Relaxed surfaces of SiO2 (R-3m)

Miller indices refer to the conventional cell with roughly a = 13.6 Å, c = 14.8 Å. A slab's termination, or an adsorbate's site, needn't be the most stable one. Unless it was free, the lattice is the bulk crystal's, which may come from another functional.

A (11-20) slab (48 O and 24 Si atoms), relaxed in r2SCAN:
72
Lattice="9.28 0 0 -1.3858 12.5482 0 0 0 27.3251" pbc="T T F"
O 1.388 4.282 7.182
Si 1.155 3.884 8.63
O 4.249 6.375 8.556
O 1.24 2.276 9.115
O 6.758 10.383 9.083
O -0.371 4.224 9.273
O -0.611 8.324 9.257
Si 3.013 6.016 9.629
O 1.843 7.175 9.606
O 2.263 4.611 9.71
O 6.574 5.489 9.73
Si 7.284 8.976 9.71
Si 5.335 6.508 9.788
O 6.067 7.994 9.984
O -1.113 12.494 10.011
Si 8.011 4.997 10.31
Si 0.429 7.501 10.262
Si 7.09 11.39 10.326
Si 0.991 1.394 10.388
O 4.131 6.239 10.884
O -0.436 6.29 10.862
O 2.39 1.058 11.134
O 7.855 10.019 11.126
O 5.82 11.802 11.197
O -0.009 2.001 11.505
O 0.68 8.517 11.51
O 7.645 4.094 11.616
O 3.3 12.458 11.733
O 1 11.099 11.77
O 6.677 1.677 12.025
Si 0.033 9.861 12.047
Si 1.717 12.531 12.068
Si 6.224 0.137 12.161
Si 7.977 2.645 12.186
O 2.874 0.353 13.633
O -0.442 9.795 13.557
O 5.021 12.195 13.692
O 8.336 2.754 13.768
Si -0.083 9.903 15.139
Si 1.67 12.411 15.164
Si 6.177 0.017 15.257
Si 7.862 2.688 15.278
O 1.217 10.871 15.3
O 4.594 0.09 15.592
O 6.894 1.449 15.555
O 0.249 8.454 15.709
O 7.214 4.032 15.815
O 7.903 10.547 15.82
O 2.074 0.747 16.129
O 0.04 2.529 16.199
O 5.504 11.49 16.191
O 3.764 6.309 16.441
O 8.33 6.258 16.463
Si 6.904 11.154 16.937
Si 0.804 1.158 17
Si -0.117 7.551 17.016
Si 7.465 5.047 17.063
O 9.007 0.054 17.314
O 1.827 4.554 17.341
Si 2.559 6.04 17.537
Si 0.611 3.572 17.615
O 1.32 7.059 17.595
O 5.632 7.937 17.616
O 6.051 5.373 17.719
Si 4.881 6.532 17.696
O 8.506 4.224 18.068
O 8.265 8.324 18.052
O 1.136 2.165 18.242
O 6.655 10.273 18.21
Si 6.74 8.664 18.695
O 3.645 6.173 18.769
O 6.506 8.266 20.143

A (11-20) slab (72 O and 36 Si atoms), relaxed in r2SCAN:
108
Lattice="9.28 0 0 -1.3858 12.5482 0 0 0 34.1276" pbc="T T F"
O 1.622 3.464 7.069
Si 1.245 3.697 8.519
O 4.319 6.452 8.507
O -0.229 4.458 8.836
O 6.869 10.304 9.148
O -0.525 8.233 9.326
O 2.363 4.587 9.447
O 1.032 2.361 9.517
O 6.677 5.46 9.549
Si 3.108 5.977 9.563
Si 5.431 6.451 9.722
O 1.937 7.127 9.688
Si 7.373 8.891 9.773
Si 8.129 4.908 10.035
O 6.147 7.92 10.045
O -1.102 12.437 10.172
Si 0.496 7.373 10.323
Si 7.141 11.286 10.423
Si 0.964 1.319 10.667
O -0.358 6.112 10.832
O 4.248 6.065 10.811
O 7.79 3.776 11.139
O 2.436 0.943 11.226
O 7.911 9.9 11.214
O 5.852 11.626 11.285
O 0.689 8.344 11.622
O 3.346 12.283 11.724
O 1.047 10.953 11.823
O 0.032 1.758 11.934
O 6.672 1.548 11.977
Si 0.084 9.721 12.127
Si 1.781 12.383 12.107
Si 6.25 0.013 12.188
Si 7.93 2.571 12.164
O 3.003 0.205 13.668
O 7.902 3.126 13.68
O -0.354 9.665 13.655
O 5.036 12.125 13.74
Si 7.802 2.712 15.226
Si -0.018 9.832 15.229
Si 1.726 12.378 15.23
Si 6.194 0.051 15.278
O 6.667 1.582 15.442
O 1.204 10.858 15.441
O -0.041 2.145 15.709
O 3.26 12.473 15.699
O 0.39 8.404 15.847
O 7.911 10.383 15.898
O 2.212 0.842 16.094
O 7.385 4.005 16.089
O 5.659 11.648 16.26
Si 0.843 1.331 16.787
O 8.586 6.216 16.807
Si 7.067 11.279 16.94
Si 0.135 7.543 17.187
O 0.001 0.058 17.321
Si 7.744 4.943 17.341
O 1.543 7.175 17.868
O 1.202 2.269 18.038
O 6.375 5.432 18.034
O -0.71 8.439 18.229
O 6.812 10.419 18.281
O 8.628 4.129 18.419
O 3.941 6.35 18.429
O 1.92 4.692 18.685
O 5.997 7.964 18.686
Si 2.393 6.223 18.85
Si 0.785 3.562 18.902
Si 5.476 6.445 18.897
Si 7.22 8.991 18.898
O 0.685 3.148 20.448
O 2.165 6.697 20.387
O 5.584 6.069 20.46
O 7.555 9.158 20.472
Si 2.337 6.261 21.94
Si 0.657 3.703 21.964
Si 5.42 6.439 22.021
Si 7.118 9.102 22.001
O 8.555 4.516 22.194
O 1.915 4.726 22.15
O 6.154 7.869 22.305
O 3.855 6.539 22.403
O 6.512 10.478 22.506
O 1.35 7.196 22.843
O 6.152 5.331 22.902
O -0.709 8.923 22.913
O 0.797 2.498 22.988
O 4.339 0.209 23.316
O 8.945 0.162 23.296
Si 7.623 4.955 23.461
Si 0.06 7.537 23.705
Si 6.705 11.449 23.805
O 8.303 6.386 23.955
Si 0.458 1.366 24.092
O 1.054 10.902 24.083
Si -0.171 9.931 24.354
O 5.264 11.695 24.44
Si 1.771 12.371 24.405
Si 5.479 0.298 24.565
O 1.911 0.814 24.578
O 7.556 3.914 24.61
O 6.224 1.687 24.681
O 7.726 10.589 24.801
O 0.333 8.518 24.98
O 8.816 1.817 25.291
Si 7.342 2.577 25.609
O 2.882 12.37 25.62
O 6.965 2.81 27.059

A (10-11) slab (48 O and 24 Si atoms), relaxed in r2SCAN:
72
Lattice="9.28 0 0 -0.6929 9.2541 0 0 0 32.1679" pbc="T T F"
O 7.393 1.446 6.808
O 7.815 8.549 8.129
Si 7.654 0.833 8.166
Si -0.213 7.96 8.798
O 6.405 0.359 9.141
O 8.677 1.61 9.231
O -0.165 6.44 9.199
O 1.058 8.809 9.165
O 0.365 3.989 10.027
O 3.961 0.684 10.102
Si 2.428 0.403 10.424
Si 0.14 2.413 10.371
Si 5.531 0.445 10.454
Si 0.019 5.465 10.521
O 1.611 1.765 10.616
O 7.903 5.532 11.317
O 4.943 8.302 11.277
O 6.02 1.65 11.424
O 1.206 6.1 11.406
O 1.536 8.708 11.716
O 8.591 2.318 11.763
Si 7.122 2.252 12.433
Si 1.696 7.261 12.428
O 5.651 6.111 12.515
Si 4.762 7.443 12.624
Si 7.023 5.296 12.661
O 3.226 6.998 12.82
O 6.676 3.743 12.853
O 7.207 1.359 13.769
O 0.798 7.246 13.756
O 7.865 5.817 13.936
O 5.216 8.31 13.911
O 7.819 8.425 14.37
Si 8.684 7.071 14.54
Si 6.41 9.205 14.529
O 6.787 0.225 16.081
O -0.279 6.789 16.087
Si 8.686 7.063 17.639
Si 6.412 9.197 17.627
O 7.276 7.843 17.798
O 7.923 1.197 18.232
O 0.6 7.958 18.257
O 8.581 5.655 18.399
O 5.018 9.022 18.412
O 3.282 0.015 19.348
O -0.168 3.271 19.315
Si 8.766 1.718 19.507
Si 1.053 8.825 19.544
O 0.857 0.903 19.653
Si 8.667 4.762 19.735
Si 4.12 9.007 19.74
O 7.197 4.696 20.405
O 4.28 7.56 20.452
O 0.488 5.364 20.744
O 5.303 0.914 20.761
O 7.885 1.482 20.851
O 0.872 7.966 20.891
Si 6.49 1.549 21.646
O 4.898 5.249 21.552
Si 0.977 6.569 21.714
Si 4.08 6.611 21.744
Si 6.369 4.601 21.797
O 6.143 3.025 22.141
O 2.547 6.33 22.066
O 7.112 5.404 22.936
O 6.674 0.574 22.969
O 0.104 6.655 23.027
O 4.758 7.459 23.003
Si 6.029 8.308 23.369
Si 8.134 6.181 24.002
O 7.281 7.719 24.039
O 8.396 5.568 25.36

A (0001) slab (72 O and 36 Si atoms), relaxed in r2SCAN with the first 42 atoms held:
108
Lattice="13.6051 0 0 6.8025 11.7824 0 0 0 28.5448" pbc="T T F"
O 11.824 4.769 11.802
O 15.386 4.769 11.802
O 10.042 7.855 11.802
O 17.168 7.855 11.802
O 11.824 10.94 11.802
O 15.386 10.94 11.802
Si 12.052 5.162 13.351
Si 15.158 5.162 13.351
Si 10.497 7.856 13.351
Si 16.713 7.856 13.351
Si 12.05 10.546 13.351
Si 15.161 10.546 13.351
O 11.584 6.688 13.605
O 15.626 6.688 13.605
O 13.605 10.189 13.605
O 13.605 5.027 13.74
O 11.156 9.269 13.74
O 16.054 9.269 13.74
O 4.797 0 14.272
O 8.808 0 14.272
O 2.398 4.154 14.272
O 11.207 4.154 14.272
O 4.404 7.628 14.272
O 9.201 7.628 14.272
O 4.353 2.513 14.805
O 9.252 2.513 14.805
O 6.803 6.756 14.805
O 6.803 1.594 14.94
O 4.781 5.094 14.94
O 8.824 5.094 14.94
Si 5.247 1.236 15.194
Si 8.358 1.236 15.194
Si 3.694 3.926 15.194
Si 9.911 3.926 15.194
Si 5.25 6.62 15.194
Si 8.355 6.62 15.194
O 5.021 0.842 16.743
O 8.584 0.842 16.743
O 3.24 3.927 16.743
O 10.365 3.927 16.743
O 5.021 7.013 16.743
O 8.584 7.013 16.743
O 18.152 10.49 7.917
O 13.672 2.588 8.012
O 2.124 1.153 8.233
O 11.351 1.317 8.872
O 6.739 9.123 8.938
Si 12.491 2.477 9.096
Si 18.747 9.523 9.1
Si 17.677 11.602 9.085
Si 14.905 2.294 9.262
O 15.555 3.822 9.347
O 16.082 11.521 9.35
O 11.648 3.861 9.354
O 9.163 8.097 9.399
O 17.987 8.138 9.351
Si 8.226 9.355 9.35
O 11.147 11.643 9.391
Si 2.825 0.43 9.495
O 8.768 10.742 9.73
O 11.164 6.424 9.844
O 16.09 6.383 9.842
O 13.605 10.727 9.837
O 13.622 5.557 10.018
O 15.567 8.984 10.023
O 11.555 9.068 9.964
Si 12.086 5.127 10.247
Si 15.172 5.092 10.233
Si 12.052 10.604 10.242
O 18.481 10.679 10.243
O 13.537 2.135 10.306
Si 10.571 7.835 10.276
Si 16.667 7.812 10.264
Si 15.158 10.537 10.254
O 2.368 1.523 10.548
O 1.929 1.112 18.265
O 11.676 1.113 18.264
Si 5.253 1.239 18.291
Si 8.351 1.239 18.291
Si 3.699 3.929 18.29
Si 9.906 3.929 18.291
Si 5.248 6.612 18.291
Si 8.356 6.612 18.292
O 6.803 9.555 18.265
O 4.822 2.784 18.534
O 8.783 2.784 18.533
O 6.803 6.213 18.532
O 6.802 1.051 18.703
O 4.312 5.365 18.703
O 9.294 5.365 18.702
O 4.329 0.247 19.188
O 9.277 0.247 19.188
O 2.379 3.623 19.188
O 11.227 3.623 19.188
O 4.854 7.909 19.188
O 8.752 7.91 19.188
Si 2.73 0.223 19.423
Si 10.875 0.223 19.422
Si 1.559 2.251 19.422
Si 12.047 2.251 19.422
Si 5.631 9.306 19.422
Si 7.974 9.306 19.423
O 13.605 2.589 19.601
O 9.046 10.486 19.602
O 18.164 10.487 19.601
O 2.222 1.282 20.596
O 11.384 1.282 20.596
O 6.802 9.217 20.596

A (01-12) slab (96 O and 48 Si atoms), relaxed in r2SCAN:
144
Lattice="16.4687 0 0 6.0102 15.3328 0 0 0 26.2873" pbc="T T F"
O 5.153 4.475 6.981
O 16.395 12.141 6.985
O 2.456 3.779 7.488
O 13.698 11.444 7.489
O 6.38 6.823 7.595
O 17.624 14.489 7.59
Si 6.251 5.304 7.799
Si 17.495 12.971 7.802
Si 4.035 3.713 7.912
Si 15.276 11.379 7.915
O 13.021 1.41 8.332
O 7.786 9.082 8.316
O 4.583 2.288 8.403
O 15.825 9.954 8.407
O 7.166 4.386 8.68
O 18.408 12.054 8.683
Si 11.96 0.421 8.777
Si 6.735 8.09 8.776
Si 2.117 4.526 8.942
O 17.779 5.902 8.911
Si 13.357 12.191 8.943
O 12.549 13.565 8.91
O 10.406 0.911 9.053
O 5.181 8.576 9.065
O 3.778 4.715 9.219
O 15.018 12.381 9.221
O 7.935 0.287 9.708
O 19.176 7.954 9.712
O 5.305 0.306 9.965
Si 4.903 1.86 9.959
O 8.752 2.743 10.01
O 1.548 3.506 10.045
O 7.05 7.055 10.04
Si 17.879 7.074 10.048
O 16.546 7.973 9.971
Si 16.144 9.527 9.964
O 19.994 10.411 10.013
O 12.788 11.172 10.046
Si 12.648 14.74 10.044
O 18.267 14.712 10.041
Si 9.233 1.187 10.084
Si 7.447 3.65 10.149
Si 4.005 8.855 10.091
Si 18.688 11.317 10.153
O 6.142 2.762 10.475
O 17.383 10.429 10.479
O 3.628 2.104 10.9
O 14.87 9.772 10.904
O 7.623 4.804 11.234
O 18.862 12.471 11.239
Si 2.318 2.927 11.365
Si 13.559 10.596 11.367
Si 7.33 6.388 11.458
O 17.983 6.376 11.493
O 12.752 14.045 11.491
Si 18.562 14.054 11.459
O 9.669 0.858 11.605
O 4.436 8.529 11.613
O 1.337 1.93 12.145
O 12.579 9.6 12.149
O 8.599 6.993 12.241
O 19.833 14.67 12.23
O 2.736 4.183 12.299
O 13.976 11.854 12.3
O 6.029 6.54 12.405
O 17.267 14.204 12.414
Si 2.28 5.678 12.741
Si 13.516 13.348 12.74
Si 4.798 7.5 12.801
Si 16.035 15.169 12.8
O 15.527 1.068 13.1
O 10.3 8.735 13.099
O 3.546 6.564 13.151
O 14.78 14.237 13.151
Si 16.854 1.896 13.448
Si 14.237 0.216 13.507
Si 9.013 7.88 13.512
Si 11.626 9.562 13.451
O 16.407 3.394 13.836
O 11.178 11.059 13.844
O 13.014 1.189 13.951
O 17.776 5.615 14.016
O 7.788 8.852 13.951
O 12.541 13.284 14.013
O 10.405 0.713 14.101
O 5.181 8.37 14.106
O 1.21 1.19 14.641
O 12.449 8.852 14.642
Si 16.741 4.656 14.79
O 9.385 6.918 14.763
Si 11.511 12.324 14.793
O 20.615 14.578 14.753
Si 11.691 1.259 14.883
Si 6.466 8.92 14.885
O 15.377 5.512 15.012
O 10.145 13.176 15.015
O 11.404 2.78 15.349
O 6.175 10.441 15.348
O 12.936 4.879 15.773
O 7.703 12.542 15.773
Si 14.239 5.77 16.099
Si 9.005 13.434 16.099
O 11.945 0.329 16.203
Si 1.352 0.662 16.161
O 17.249 4.143 16.208
Si 9.995 6.566 16.209
O 13.872 7.317 16.239
O 6.724 7.995 16.206
Si 12.599 8.331 16.164
O 12.028 11.817 16.21
Si 21.226 14.227 16.199
O 8.635 14.98 16.238
Si 11.644 4.055 16.29
O 10.345 4.997 16.288
Si 6.41 11.718 16.287
O 5.109 12.658 16.277
O 11.288 7.453 16.546
O 6.05 15.115 16.534
O 13.889 1.96 17.025
O 8.659 9.634 17.036
O 1.52 1.855 17.193
O 12.773 9.528 17.19
Si 13.104 0.484 17.305
O 8.866 6.903 17.345
Si 7.878 8.155 17.311
O 20.097 14.562 17.335
Si 1.642 3.481 17.47
Si 12.877 11.153 17.478
O 14.824 5.24 17.568
O 9.587 12.904 17.569
O 11.929 3.6 17.846
O 6.687 11.266 17.845
O 2.954 4.099 17.912
O 14.179 11.778 17.94
Si 13.055 2.567 18.333
Si 7.814 10.238 18.34
Si 15.347 4.055 18.448
Si 10.104 11.717 18.451
O 16.81 3.625 18.659
O 11.564 11.278 18.655
O 12.537 1.074 18.76
O 7.302 8.742 18.764
O 14.176 3.328 19.262
O 8.929 11.003 19.272
